Relaxed point defects in Nd3BiO6 (Ia-3)

Each is one defect in a periodic cell, named by the atoms that it adds and removes. Nearby atoms may have rearranged, and its site needn't be the most stable one. Unless it was free, the lattice is the bulk crystal's, which may come from another functional.

One O vacancy (Bi8Nd24O47, charge +2), loosely relaxed in r2SCAN:
79
Lattice="0 0 -11.1305 0 11.1305 0 11.1305 0 0" pbc="T T T"
Nd 5.557 2.773 -10.767
Nd 11.107 8.346 -10.792
O 7.202 4.218 -9.914
O 1.703 6.906 -9.871
O 9.443 9.771 -9.896
O 3.874 1.349 -9.767
O 9.896 1.684 -9.779
O 6.809 7.277 -9.781
O 4.364 9.416 -9.844
O 1.357 3.749 -9.665
O 6.896 1.204 -9.467
O 4.201 4.378 -9.484
O 9.819 6.745 -9.508
O 1.331 9.899 -9.485
Nd 5.274 10.936 -8.502
Nd 10.796 0.009 -8.357
Bi 8.34 2.766 -8.358
Nd 5.903 5.602 -8.359
Bi 2.705 8.306 -8.36
Bi 2.795 2.895 -8.301
Nd 0.323 5.572 -8.33
Bi 8.389 8.322 -8.33
O 1.405 1.266 -7.264
O 6.968 9.881 -7.284
O 9.762 4.353 -7.239
O 4.187 6.819 -7.243
O 6.652 3.833 -6.926
O 1.191 7.239 -6.932
O 9.961 9.499 -6.896
O 9.485 1.353 -6.794
O 1.634 4.253 -6.778
O 7.188 6.879 -6.759
O 4.024 9.994 -6.788
Nd 11.115 2.787 -5.898
Nd 5.569 8.378 -5.919
Nd 8.339 5.213 -5.575
Nd 8.373 10.786 -5.573
Nd 2.664 0.257 -5.516
Nd 2.78 5.929 -5.546
Nd 11.094 8.325 -5.204
Nd 5.656 2.867 -5.098
O 9.457 6.87 -4.365
O 1.625 9.782 -4.352
O 7.299 1.38 -4.322
O 3.885 4.227 -4.341
O 6.79 9.489 -4.251
O 4.281 1.167 -4.183
O 1.188 1.658 -4.194
O 9.894 3.886 -4.206
O 4.342 7.262 -4.219
O 6.879 4.344 -3.893
O 1.34 6.774 -3.896
O 9.776 9.898 -3.883
Nd 5.907 0.002 -2.83
Bi 2.762 2.791 -2.759
Nd 5.194 5.585 -2.776
Nd 10.781 5.556 -2.785
Bi 2.783 8.342 -2.766
Bi 8.343 8.34 -2.8
Nd 0.318 11.121 -2.755
Bi 8.379 2.773 -2.725
O 1.388 4.297 -1.682
O 6.896 6.759 -1.669
O 4.214 9.931 -1.696
O 9.791 1.24 -1.64
O 9.906 7.239 -1.367
O 6.755 1.65 -1.339
O 4.335 3.895 -1.34
O 1.217 9.478 -1.329
O 7.243 9.79 -1.254
O 1.675 1.345 -1.201
O 9.528 4.222 -1.173
O 3.878 6.917 -1.226
Nd 5.598 8.339 -0.396
Nd 0.009 2.758 -0.322
Nd 8.332 0.336 0
Nd 2.817 5.233 -0.026
Nd 8.344 5.902 -0.006
Nd 2.768 10.782 -0.005

One O vacancy (Bi8Nd24O47, charge +1, atomic moments summing to 0.5 μB), loosely relaxed in r2SCAN:
79
Lattice="0 0 -11.1305 0 11.1305 0 11.1305 0 0" pbc="T T T"
Nd 2.795 5.221 -11.127
Nd 5.56 2.777 -10.767
Nd 11.115 8.352 -10.783
O 3.924 1.305 -9.863
O 7.218 4.219 -9.908
O 1.712 6.946 -9.874
O 9.448 9.778 -9.906
O 9.912 1.671 -9.786
O 1.229 3.933 -9.779
O 6.794 7.256 -9.779
O 4.375 9.441 -9.816
O 6.91 1.202 -9.461
O 4.196 4.351 -9.47
O 9.808 6.758 -9.502
O 1.335 9.913 -9.477
Nd 10.79 0.004 -8.351
Bi 8.355 2.77 -8.352
Nd 5.898 5.574 -8.353
Nd 5.25 11.009 -8.447
Bi 2.799 2.79 -8.31
Nd 0.333 5.566 -8.34
Bi 2.724 8.325 -8.347
Bi 8.369 8.324 -8.336
O 6.953 9.888 -7.275
O 1.37 1.199 -7.193
O 9.774 4.347 -7.233
O 4.199 6.807 -7.243
O 6.734 3.864 -6.916
O 1.216 7.25 -6.919
O 9.941 9.483 -6.898
O 9.479 1.35 -6.786
O 1.651 4.226 -6.793
O 7.207 6.888 -6.773
O 4.001 9.935 -6.767
Nd 11.128 2.785 -5.901
Nd 5.568 8.365 -5.917
Nd 8.343 5.209 -5.576
Nd 2.78 5.909 -5.564
Nd 8.364 10.783 -5.574
Nd 2.705 0.281 -5.508
Nd 5.611 2.843 -5.154
Nd 11.109 8.334 -5.21
O 9.462 6.885 -4.362
O 7.275 1.376 -4.338
O 3.887 4.221 -4.331
O 1.633 9.79 -4.349
O 1.198 1.668 -4.185
O 9.896 3.884 -4.21
O 4.342 7.246 -4.224
O 6.788 9.482 -4.246
O 4.281 1.179 -4.091
O 6.864 4.34 -3.917
O 1.343 6.773 -3.906
O 9.776 9.904 -3.885
Nd 0.323 0 -2.755
Nd 5.914 0 -2.817
Bi 2.77 2.786 -2.751
Nd 5.193 5.575 -2.773
Nd 10.781 5.557 -2.792
Bi 2.785 8.339 -2.77
Bi 8.345 8.34 -2.792
Bi 8.361 2.777 -2.747
O 9.774 1.236 -1.666
O 1.386 4.31 -1.713
O 6.897 6.763 -1.665
O 4.219 9.922 -1.692
O 9.91 7.241 -1.363
O 6.758 1.652 -1.341
O 4.339 3.899 -1.331
O 1.21 9.468 -1.339
O 1.67 1.343 -1.194
O 9.504 4.227 -1.194
O 3.876 6.923 -1.226
O 7.246 9.783 -1.236
Nd 5.584 8.34 -0.379
Nd 0.009 2.784 -0.327
Nd 8.342 0.347 0
Nd 8.346 5.903 -0.004
Nd 2.774 10.774 -0.006

One Nd vacancy (Bi8Nd23O48, charge -3), loosely relaxed in r2SCAN:
79
Lattice="0 0 -11.1305 0 11.1305 0 11.1305 0 0" pbc="T T T"
Nd 8.395 0.371 -11.056
Nd 2.798 5.207 -11.128
Nd 8.346 5.92 -11.116
Nd 2.786 10.792 -11.116
Nd 5.581 2.796 -10.777
Nd 11.107 8.414 -10.719
O 9.294 9.651 -10.084
O 3.88 1.368 -9.897
O 9.701 1.986 -9.902
O 7.227 4.22 -9.943
O 1.652 6.86 -9.932
O 6.706 7.145 -9.882
O 1.244 3.882 -9.764
O 4.415 9.489 -9.834
O 4.28 4.413 -9.556
O 6.863 1.18 -9.475
O 1.503 9.767 -9.532
O 9.785 6.776 -9.45
Nd 0.351 5.568 -8.354
Nd 5.929 5.566 -8.353
Bi 2.772 8.349 -8.436
Bi 8.382 8.439 -8.379
Nd 5.199 11.129 -8.351
Bi 8.381 2.691 -8.327
Bi 2.773 2.78 -8.266
O 9.784 4.354 -7.26
O 1.503 1.363 -7.172
O 6.868 9.953 -7.227
O 4.276 6.71 -7.148
O 4.417 1.639 -6.87
O 1.24 7.255 -6.939
O 6.704 3.989 -6.819
O 1.648 4.275 -6.77
O 7.229 6.911 -6.762
O 9.703 9.151 -6.803
O 3.882 9.765 -6.805
O 9.297 1.481 -6.625
Nd 11.109 2.716 -5.983
Nd 5.58 8.334 -5.931
Nd 2.784 0.339 -5.589
Nd 8.347 5.211 -5.59
Nd 2.793 5.926 -5.573
Nd 8.4 10.762 -5.646
Nd 5.596 2.78 -5.195
Nd 11.126 8.34 -5.241
O 3.924 4.237 -4.366
O 7.216 1.315 -4.323
O 9.463 6.903 -4.331
O 1.699 9.768 -4.338
O 1.194 1.65 -4.232
O 9.947 3.898 -4.237
O 4.353 7.261 -4.19
O 6.804 9.453 -4.225
O 4.192 1.219 -3.871
O 1.335 6.769 -3.907
O 9.826 9.937 -3.917
O 6.944 4.338 -3.849
Nd 0.363 0.002 -2.786
Nd 5.937 0.001 -2.79
Bi 2.767 2.783 -2.808
Bi 8.381 2.758 -2.8
Nd 5.222 5.563 -2.788
Nd 10.768 5.564 -2.784
Bi 2.766 8.351 -2.766
Bi 8.378 8.369 -2.773
O 1.338 4.366 -1.658
O 6.941 6.789 -1.725
O 4.196 9.911 -1.704
O 9.829 1.192 -1.648
O 6.802 1.677 -1.352
O 4.352 3.868 -1.384
O 9.947 7.232 -1.337
O 1.194 9.484 -1.339
O 7.217 9.817 -1.252
O 1.701 1.364 -1.235
O 9.462 4.225 -1.243
O 3.927 6.894 -1.209
Nd 5.598 8.349 -0.376
Nd 11.129 2.794 -0.33

One Nd vacancy (Bi8Nd23O48, charge -2, atomic moments summing to 0.9 μB), loosely relaxed in r2SCAN:
79
Lattice="0 0 -11.1305 0 11.1305 0 11.1305 0 0" pbc="T T T"
Nd 2.782 10.804 -11.109
Nd 8.368 0.376 -11.049
Nd 5.556 2.817 -10.8
Nd 11.09 8.447 -10.675
O 7.211 4.254 -9.979
O 1.55 6.85 -9.975
O 9.172 9.608 -9.972
O 3.845 1.406 -9.866
O 9.697 1.982 -9.873
O 4.433 9.547 -9.882
O 6.796 7.258 -9.806
O 1.268 3.85 -9.722
O 4.313 4.489 -9.632
O 6.836 1.206 -9.504
O 1.527 9.744 -9.46
O 9.721 6.812 -9.365
Bi 2.793 8.311 -8.461
Nd 5.204 0.002 -8.372
Nd 5.936 5.552 -8.365
Bi 8.34 8.365 -8.356
Bi 8.372 2.696 -8.336
Nd 0.349 5.559 -8.337
Bi 2.802 2.818 -8.248
O 9.762 4.342 -7.277
O 6.889 9.862 -7.307
O 1.546 1.385 -7.232
O 4.344 6.648 -7.065
O 1.282 7.295 -6.982
O 9.676 9.069 -6.855
O 4.458 1.572 -6.826
O 6.683 4.05 -6.788
O 7.301 6.956 -6.828
O 3.871 9.717 -6.835
O 9.267 1.462 -6.663
O 1.592 4.296 -6.738
Nd 11.1 2.688 -6.011
Nd 5.551 8.319 -5.924
Nd 8.386 10.75 -5.662
Nd 2.79 0.332 -5.594
Nd 8.374 5.204 -5.582
Nd 2.797 5.907 -5.56
Nd 5.594 2.783 -5.191
Nd 0.015 8.325 -5.246
O 7.196 1.277 -4.351
O 3.994 4.286 -4.376
O 1.16 1.577 -4.295
O 9.964 3.916 -4.269
O 9.432 6.929 -4.316
O 1.752 9.719 -4.309
O 6.812 9.421 -4.223
O 4.319 7.308 -4.138
O 9.867 9.965 -4.019
O 1.3 6.755 -3.949
O 4.165 1.244 -3.84
O 6.993 4.311 -3.8
Nd 5.933 0.006 -2.796
Bi 8.393 2.744 -2.81
Bi 2.743 2.795 -2.823
Nd 5.237 5.565 -2.776
Nd 10.769 5.56 -2.786
Bi 8.393 8.386 -2.774
Nd 0.363 11.128 -2.79
Bi 2.749 8.335 -2.747
O 6.988 6.824 -1.729
O 4.173 9.885 -1.725
O 9.867 1.142 -1.574
O 1.298 4.38 -1.627
O 6.818 1.706 -1.375
O 4.305 3.837 -1.435
O 1.748 1.4 -1.269
O 9.437 4.204 -1.251
O 9.975 7.22 -1.297
O 1.149 9.55 -1.264
O 7.2 9.849 -1.252
O 4.004 6.863 -1.17
Nd 5.603 8.38 -0.379
Nd 0.005 2.783 -0.325
Nd 2.777 5.222 -0.013
Nd 8.37 5.924 -0.004

One interstitial O atom (Bi8Nd24O49, charge -2), loosely relaxed in r2SCAN:
81
Lattice="0 0 -11.1305 0 11.1305 0 11.1305 0 0" pbc="T T T"
Nd 8.337 5.907 -11.118
Nd 2.663 10.882 -11.007
Nd 5.585 2.817 -10.806
Nd 11.118 8.333 -10.757
O 9.539 9.869 -9.964
O 1.281 1.278 -9.853
O 4.044 1.365 -9.928
O 7.287 4.189 -9.871
O 1.646 6.887 -9.936
O 9.705 1.815 -9.763
O 1.208 4.038 -9.762
O 6.718 7.184 -9.843
O 4.339 9.528 -9.838
O 4.275 4.401 -9.582
O 6.891 1.196 -9.487
O 9.746 6.802 -9.437
O 1.369 9.7 -9.316
Bi 2.568 2.564 -8.565
Nd 10.885 0.119 -8.472
Nd 5.886 5.564 -8.357
Bi 2.809 8.281 -8.396
Bi 8.281 2.735 -8.325
Nd 0.326 5.584 -8.312
Bi 8.354 8.406 -8.341
Nd 5.237 11.121 -8.341
O 9.733 4.339 -7.245
O 6.904 9.925 -7.193
O 1.369 1.203 -7.093
O 4.3 6.699 -7.106
O 9.889 9.375 -6.951
O 4.41 1.546 -6.862
O 1.26 7.283 -6.94
O 9.538 1.292 -6.793
O 6.702 4.019 -6.827
O 7.308 6.974 -6.808
O 3.889 9.729 -6.788
O 1.553 4.267 -6.733
Nd -0.001 2.79 -5.897
Nd 5.564 8.334 -5.903
Nd 8.339 5.23 -5.572
Nd 2.769 5.88 -5.564
Nd 8.381 10.775 -5.588
Nd 2.822 0.328 -5.548
Nd 5.565 2.764 -5.241
Nd 0.016 8.335 -5.225
O 7.194 1.285 -4.41
O 4.025 4.299 -4.429
O 9.429 6.936 -4.322
O 1.699 9.744 -4.328
O 1.197 1.641 -4.241
O 9.927 3.933 -4.229
O 4.321 7.305 -4.158
O 6.81 9.426 -4.195
O 1.288 6.722 -3.942
O 9.823 9.922 -3.943
O 4.193 1.254 -3.845
O 6.979 4.32 -3.828
Bi 2.739 2.806 -2.851
Nd 5.911 0.012 -2.796
Bi 8.41 2.788 -2.775
Nd 10.782 5.539 -2.754
Nd 5.233 5.559 -2.799
Bi 8.364 8.358 -2.771
Nd 0.375 11.116 -2.794
Bi 2.792 8.357 -2.72
O 4.185 9.888 -1.754
O 6.938 6.805 -1.704
O 9.874 1.164 -1.592
O 1.297 4.336 -1.597
O 1.82 1.366 -1.429
O 6.807 1.694 -1.386
O 4.344 3.887 -1.402
O 9.928 7.185 -1.313
O 1.168 9.537 -1.259
O 9.379 4.18 -1.242
O 3.937 6.9 -1.207
O 7.195 9.819 -1.205
Nd 5.547 8.376 -0.355
Nd 0.127 2.661 -0.248
Nd 8.339 0.371 -0.011
Nd 2.793 5.232 -0.006

One interstitial Nd atom (Bi8Nd25O48, charge +3), loosely relaxed in r2SCAN:
81
Lattice="0 0 -11.1305 0 11.1305 0 11.1305 0 0" pbc="T T T"
Nd 5.585 2.768 -10.796
Nd 11.122 8.363 -10.78
O 3.806 1.333 -9.903
O 10.175 1.558 -9.884
O 7.247 4.221 -9.914
O 1.655 6.912 -9.916
O 9.382 9.746 -9.852
O 1.236 3.8 -9.79
O 6.793 7.229 -9.787
O 4.374 9.427 -9.818
Nd 1.472 1.466 -9.663
O 1.253 10.169 -9.573
O 6.916 1.214 -9.479
O 4.265 4.415 -9.459
O 9.81 6.767 -9.476
Nd 0.338 5.582 -8.362
Nd 5.963 5.61 -8.366
Nd 5.232 11.088 -8.372
Bi 8.32 2.836 -8.335
Bi 2.8 8.316 -8.293
Bi 8.294 8.286 -8.323
Nd 10.537 10.923 -8.201
Bi 3.171 3.17 -7.96
O 1.339 1.228 -7.329
O 4.158 6.8 -7.307
O 9.792 4.337 -7.241
O 6.904 9.893 -7.244
O 6.806 3.821 -6.975
O 4.423 1.669 -6.871
O 1.22 7.241 -6.909
O 9.431 1.31 -6.762
O 7.168 6.877 -6.758
O 9.807 9.342 -6.806
O 3.893 9.786 -6.793
O 1.675 4.26 -6.71
Nd 11.093 2.753 -5.904
Nd 5.562 8.357 -5.899
Nd 2.773 0.335 -5.55
Nd 8.359 5.231 -5.572
Nd 2.767 5.96 -5.517
Nd 8.306 10.748 -5.506
Nd 5.613 2.761 -5.169
Nd 11.128 8.343 -5.181
O 9.46 6.902 -4.366
O 1.662 9.804 -4.361
O 7.233 1.342 -4.343
O 3.826 4.155 -4.329
O 4.376 7.163 -4.252
O 1.216 1.647 -4.217
O 9.898 3.885 -4.231
O 6.764 9.462 -4.228
O 6.88 4.37 -3.965
O 4.224 1.215 -3.889
O 1.344 6.787 -3.899
O 9.791 9.91 -3.847
Bi 2.838 2.793 -2.815
Bi 8.291 2.806 -2.843
Nd 5.233 5.556 -2.773
Nd 10.751 5.623 -2.826
Bi 2.81 8.288 -2.843
Bi 8.352 8.351 -2.779
Nd 0.352 11.118 -2.765
Nd 5.95 11.125 -2.788
O 4.328 9.8 -1.789
O 9.752 1.276 -1.748
O 1.313 4.37 -1.7
O 6.904 6.762 -1.668
O 1.28 9.379 -1.383
O 6.774 1.656 -1.325
O 4.339 3.885 -1.344
O 9.342 4.324 -1.33
O 9.913 7.285 -1.345
O 3.887 6.898 -1.236
O 7.283 9.787 -1.217
O 1.561 1.249 -0.96
Nd 10.924 2.933 -0.599
Nd 5.626 8.3 -0.38
Nd 2.936 10.531 -0.209
Nd 8.368 0.348 -0.01
Nd 2.76 5.224 -0.041
Nd 8.347 5.95 -0.007

One interstitial Nd atom (Bi8Nd25O48, charge +2, atomic moments summing to 0.8 μB), loosely relaxed in r2SCAN:
81
Lattice="0 0 -11.1305 0 11.1305 0 11.1305 0 0" pbc="T T T"
Nd 5.576 2.759 -10.811
Nd 11.12 8.37 -10.786
O 3.899 1.243 -10.003
O 1.126 3.893 -9.885
O 7.236 4.227 -9.925
O 1.65 6.933 -9.925
O 9.382 9.731 -9.882
O 10.227 1.566 -9.847
O 6.79 7.229 -9.801
O 4.36 9.391 -9.81
O 4.256 4.422 -9.559
O 1.289 10.225 -9.565
O 6.937 1.205 -9.486
O 9.798 6.77 -9.488
Nd 1.695 1.689 -9.44
Nd 0.321 5.573 -8.374
Nd 5.954 5.608 -8.387
Nd 5.243 11.073 -8.391
Bi 8.347 2.825 -8.349
Bi 2.785 8.343 -8.303
Bi 8.308 8.29 -8.335
Nd 10.575 10.957 -8.248
Bi 3.471 3.468 -7.661
O 4.143 6.819 -7.326
O 6.905 9.876 -7.251
O 1.249 1.125 -7.237
O 9.776 4.337 -7.239
O 6.824 3.801 -6.989
O 4.425 1.571 -6.878
O 1.208 7.229 -6.902
O 9.394 1.317 -6.776
O 7.162 6.859 -6.774
O 9.813 9.348 -6.829
O 3.896 9.771 -6.792
O 1.574 4.252 -6.707
Nd 11.078 2.734 -5.893
Nd 5.561 8.343 -5.912
Nd 2.761 0.318 -5.558
Nd 8.347 5.218 -5.574
Nd 2.745 5.95 -5.52
Nd 8.304 10.74 -5.529
Nd 5.612 2.74 -5.177
Nd 11.118 8.34 -5.193
O 9.448 6.898 -4.37
O 1.65 9.793 -4.357
O 7.235 1.327 -4.344
O 3.806 4.139 -4.311
O 4.359 7.155 -4.27
O 1.207 1.642 -4.195
O 9.881 3.877 -4.23
O 6.763 9.446 -4.232
O 6.863 4.355 -3.972
O 4.231 1.203 -3.901
O 1.33 6.786 -3.899
O 9.788 9.915 -3.855
Bi 2.829 2.78 -2.788
Bi 8.294 2.794 -2.827
Nd 5.222 5.554 -2.787
Nd 10.743 5.601 -2.83
Bi 2.799 8.302 -2.839
Bi 8.35 8.347 -2.783
Nd 0.346 11.116 -2.756
Nd 5.939 11.115 -2.792
O 9.735 1.247 -1.751
O 4.305 9.806 -1.783
O 1.32 4.355 -1.742
O 6.899 6.761 -1.683
O 4.34 3.889 -1.359
O 1.253 9.377 -1.397
O 6.775 1.644 -1.336
O 9.349 4.302 -1.324
O 3.88 6.898 -1.252
O 9.918 7.276 -1.347
O 7.276 9.783 -1.214
O 1.569 1.284 -0.904
Nd 10.959 2.885 -0.563
Nd 5.603 8.298 -0.387
Nd 2.889 10.569 -0.174
Nd 2.738 5.234 -0.056
Nd 8.375 0.341 -0.012
Nd 8.342 5.938 -0.017

One interstitial Bi atom (Bi9Nd24O48, charge +5), loosely relaxed in r2SCAN:
81
Lattice="0 0 -11.1305 0 11.1305 0 11.1305 0 0" pbc="T T T"
Nd 8.406 0.349 -11.129
Nd 8.331 5.951 -11.128
Nd 5.583 2.753 -10.807
Nd 0.003 8.403 -10.778
O 3.806 1.317 -9.906
O 7.25 4.218 -9.932
O 1.64 6.917 -9.934
O 10.118 1.585 -9.84
O 1.234 3.807 -9.8
O 6.792 7.224 -9.829
O 4.401 9.433 -9.834
O 9.398 9.758 -9.844
Bi 1.51 1.492 -9.62
O 1.291 10.134 -9.551
O 6.915 1.197 -9.493
O 4.267 4.396 -9.475
O 9.792 6.769 -9.538
Nd 0.326 5.583 -8.378
Nd 5.954 5.604 -8.382
Nd 5.238 11.085 -8.355
Bi 8.319 2.83 -8.334
Bi 2.801 8.317 -8.297
Bi 8.293 8.296 -8.333
Nd 10.557 10.944 -8.196
Bi 3.172 3.18 -7.96
O 1.322 1.222 -7.331
O 4.174 6.797 -7.282
O 9.771 4.351 -7.24
O 6.9 9.901 -7.167
O 6.799 3.849 -6.956
O 4.396 1.656 -6.87
O 1.202 7.247 -6.91
O 7.182 6.885 -6.789
O 9.808 9.346 -6.784
O 3.893 9.768 -6.779
O 9.433 1.297 -6.733
O 1.66 4.262 -6.731
Nd 11.086 2.772 -5.897
Nd 5.556 8.316 -5.9
Nd 8.317 5.231 -5.578
Nd 2.755 0.324 -5.549
Nd 2.75 5.949 -5.523
Nd 8.321 10.738 -5.522
Nd 5.606 2.744 -5.18
Nd 0.006 8.327 -5.176
O 1.597 9.787 -4.359
O 7.229 1.299 -4.343
O 3.855 4.173 -4.338
O 1.195 1.633 -4.22
O 9.905 3.962 -4.233
O 9.271 7.014 -4.217
O 4.344 7.176 -4.246
O 6.915 9.264 -4.112
O 4.22 1.196 -3.883
O 6.89 4.336 -3.949
O 1.303 6.784 -3.904
O 9.702 9.786 -3.679
Nd 5.955 0.004 -2.805
Bi 2.83 2.794 -2.813
Bi 8.303 2.795 -2.839
Nd 5.234 5.546 -2.817
Nd 10.743 5.604 -2.807
Bi 2.801 8.287 -2.834
Bi 8.361 8.353 -2.774
Nd 0.354 -0.001 -2.726
O 7.02 6.91 -1.865
O 4.35 9.8 -1.787
O 9.766 1.284 -1.728
O 1.3 4.399 -1.693
O 4.351 3.885 -1.364
O 9.792 7.449 -1.429
O 1.29 9.396 -1.37
O 6.774 1.593 -1.341
O 9.353 4.339 -1.322
O 7.455 9.699 -1.345
O 3.968 6.895 -1.23
O 1.598 1.291 -1.026
Nd 10.953 2.932 -0.566
Nd 5.611 8.317 -0.39
Nd 2.942 10.561 -0.197
Nd 2.777 5.233 -0.044

One interstitial Bi atom (Bi9Nd24O48, charge +3), loosely relaxed in r2SCAN:
81
Lattice="0 0 -11.1305 0 11.1305 0 11.1305 0 0" pbc="T T T"
Nd 5.591 2.765 -10.804
Nd 11.119 8.366 -10.783
O 3.845 1.292 -9.949
O 7.24 4.222 -9.916
O 1.656 6.924 -9.916
O 9.399 9.753 -9.864
O 10.18 1.58 -9.845
O 1.189 3.843 -9.825
O 6.79 7.221 -9.79
O 4.375 9.413 -9.811
Bi 1.503 1.485 -9.626
O 1.287 10.188 -9.551
O 6.923 1.214 -9.477
O 4.249 4.404 -9.456
O 9.804 6.774 -9.474
Nd 0.328 5.589 -8.367
Nd 5.959 5.608 -8.367
Nd 5.238 11.08 -8.376
Bi 8.327 2.84 -8.336
Bi 2.798 8.322 -8.289
Bi 8.296 8.292 -8.33
Nd 10.538 10.943 -8.198
Bi 3.156 3.162 -7.977
O 1.297 1.18 -7.296
O 4.157 6.801 -7.306
O 9.793 4.34 -7.235
O 6.902 9.893 -7.239
O 6.806 3.823 -6.974
O 4.404 1.678 -6.888
O 1.218 7.235 -6.906
O 9.416 1.319 -6.757
O 7.173 6.878 -6.768
O 9.804 9.34 -6.811
O 3.899 9.788 -6.792
O 1.679 4.245 -6.725
Nd 11.083 2.751 -5.897
Nd 5.565 8.353 -5.897
Nd 8.354 5.231 -5.569
Nd 2.769 0.326 -5.545
Nd 2.764 5.955 -5.518
Nd 8.307 10.747 -5.506
Nd 5.612 2.759 -5.174
Nd 11.128 8.345 -5.183
O 9.455 6.907 -4.364
O 1.666 9.799 -4.355
O 7.229 1.338 -4.344
O 3.83 4.156 -4.331
O 4.365 7.167 -4.25
O 1.216 1.647 -4.214
O 9.898 3.889 -4.233
O 6.767 9.456 -4.222
O 6.883 4.359 -3.958
O 4.225 1.212 -3.896
O 1.34 6.783 -3.905
O 9.796 9.916 -3.849
Bi 2.84 2.794 -2.808
Bi 8.299 2.798 -2.838
Nd 5.234 5.556 -2.776
Nd 10.751 5.62 -2.825
Bi 2.803 8.29 -2.838
Bi 8.356 8.351 -2.777
Nd 0.351 11.117 -2.764
Nd 5.947 11.126 -2.786
O 4.323 9.797 -1.79
O 9.762 1.265 -1.728
O 1.321 4.373 -1.716
O 6.91 6.764 -1.674
O 1.27 9.397 -1.374
O 6.78 1.659 -1.329
O 4.339 3.89 -1.342
O 9.349 4.315 -1.327
O 9.92 7.282 -1.338
O 3.893 6.896 -1.236
O 7.281 9.792 -1.212
O 1.594 1.287 -0.965
Nd 10.953 2.93 -0.586
Nd 5.625 8.3 -0.38
Nd 2.938 10.542 -0.192
Nd 8.369 0.345 -0.012
Nd 2.753 5.232 -0.048
Nd 8.35 5.943 -0.007

One interstitial Bi atom (Bi9Nd24O48, charge +2, atomic moments summing to 0.9 μB), loosely relaxed in r2SCAN:
81
Lattice="0 0 -11.1305 0 11.1305 0 11.1305 0 0" pbc="T T T"
Nd 5.595 2.778 -10.834
Nd 11.111 8.323 -10.802
O 3.93 1.269 -10.019
O 1.113 3.925 -9.86
O 7.235 4.221 -9.94
O 1.643 6.894 -9.924
O 9.427 9.752 -9.927
O 9.939 1.655 -9.799
O 6.806 7.255 -9.831
O 4.334 9.413 -9.813
O 6.897 1.206 -9.491
O 4.253 4.404 -9.532
O 9.772 6.773 -9.482
O 1.336 9.936 -9.471
Bi 1.955 1.949 -9.18
Bi 8.333 2.77 -8.364
Nd 0.298 5.591 -8.355
Nd 6.008 5.638 -8.398
Bi 2.771 8.328 -8.357
Bi 8.338 8.33 -8.367
Nd 5.235 11.068 -8.387
Nd 10.655 11.02 -8.341
Bi 3.59 3.587 -7.543
O 4.178 6.732 -7.285
O 6.892 9.887 -7.256
O 1.274 1.112 -7.203
O 9.765 4.321 -7.247
O 6.735 3.844 -6.952
O 4.408 1.598 -6.88
O 1.191 7.23 -6.909
O 9.861 9.403 -6.904
O 9.415 1.315 -6.799
O 7.217 6.888 -6.796
O 3.887 9.761 -6.809
O 1.601 4.25 -6.725
Nd 11.071 2.74 -5.9
Nd 5.557 8.327 -5.931
Nd 8.33 5.199 -5.578
Nd 8.321 10.74 -5.567
Nd 2.781 0.296 -5.538
Nd 2.733 6.004 -5.49
Nd 11.095 8.34 -5.213
Nd 5.642 2.729 -5.124
O 3.849 4.176 -4.401
O 9.433 6.885 -4.375
O 1.657 9.767 -4.355
O 7.259 1.297 -4.328
O 1.208 1.638 -4.236
O 9.89 3.872 -4.242
O 4.337 7.21 -4.241
O 6.758 9.429 -4.244
O 4.225 1.188 -3.898
O 6.891 4.332 -3.916
O 1.301 6.8 -3.873
O 9.773 9.901 -3.906
Bi 2.773 2.766 -2.802
Bi 8.334 2.762 -2.796
Nd 5.202 5.55 -2.803
Nd 10.744 5.562 -2.811
Bi 2.768 8.332 -2.798
Bi 8.332 8.328 -2.803
Nd 0.332 11.107 -2.805
Nd 5.921 11.091 -2.79
O 9.758 1.201 -1.707
O 1.317 4.33 -1.718
O 6.887 6.756 -1.7
O 4.23 9.857 -1.726
O 6.778 1.65 -1.361
O 4.323 3.882 -1.369
O 9.903 7.225 -1.362
O 1.206 9.423 -1.377
O 9.407 4.225 -1.271
O 1.667 1.334 -1.198
O 3.875 6.888 -1.242
O 7.233 9.768 -1.229
Nd 11.024 2.788 -0.479
Nd 5.568 8.318 -0.388
Nd 2.743 5.228 -0.062
Nd 2.792 10.652 -0.109
Nd 8.33 0.327 -0.021
Nd 8.342 5.916 -0.04
